Relaxed point defects in SiZn2S4 (I-4)

Each is one defect in a periodic cell, named by the atoms that it adds and removes. Nearby atoms may have rearranged, and its site needn't be the most stable one. Unless it was free, the lattice is the bulk crystal's, which may come from another functional.

One S vacancy (S35Si9Zn18), relaxed in r2SCAN:
62
Lattice="0 0 -10.5554 7.7337 -7.7337 -5.2777 -15.4675 0 10.5554" pbc="T T T"
S 6.274 -6.434 -11.895
Zn 2.585 -7.724 -10.521
Si 0.014 -5.144 -10.52
S -1.253 -6.287 -9.223
S 3.926 -6.287 -9.242
S 1.26 -4.012 -9.203
S -1.32 -1.138 -9.154
Zn 0.004 -7.731 -7.898
Zn -0.02 -2.563 -7.898
Zn 5.182 -7.689 -7.845
S -3.68 -6.502 -6.562
S 1.445 -6.473 -6.573
S 3.696 -3.793 -6.562
S -3.735 -1.34 -6.551
S -1.44 -3.816 -6.534
Zn -4.805 -4.854 -5.494
Zn 0.028 -5.138 -5.258
Zn 5.102 -5.11 -5.248
Si -7.716 -2.61 -5.222
Si -2.528 -2.517 -5.231
Si -7.772 -7.452 -4.922
S -1.274 -6.59 -3.943
S 3.789 -6.59 -3.943
S -8.918 -3.793 -3.919
S -3.766 -3.656 -3.882
S 1.312 -3.679 -3.945
S -6.462 -1.45 -3.938
S -1.287 -1.386 -3.923
Zn -7.656 -5.623 -3.045
Zn -2.518 -5.17 -2.583
Zn 2.557 -5.133 -2.609
S -6.354 -4.135 -1.46
S -3.971 -6.462 -1.313
S 1.137 -6.411 -1.273
S -11.478 -3.872 -1.279
S -1.097 -3.873 -1.28
S -9.174 -1.26 -1.301
S -4.015 -1.254 -1.296
Si -5.161 -5.201 -0.052
Zn -7.697 -2.702 -0.134
Zn -7.755 -7.684 0.002
Si -10.301 -5.157 -0.026
Zn -2.548 -2.549 0.018
Si -10.264 -0.009 0.05
Si -5.165 -0.011 0.01
Zn -12.912 -2.529 0.053
S -6.435 -1.22 1.243
S -6.406 -6.291 1.313
S -9.044 -4.017 1.282
S -3.92 -4.031 1.253
S -11.548 -1.102 1.359
Zn -10.287 -2.587 2.646
Zn -5.15 -2.588 2.606
S -6.569 -3.876 3.999
S -8.848 -1.362 4.019
S -14.048 -1.292 3.985
S -8.911 -6.428 4.079
Si -12.902 -2.536 5.302
Zn -10.293 -0.024 5.322
S -11.659 -1.42 6.639
Zn -12.966 0 7.991
S -14.351 -1.03 9.535
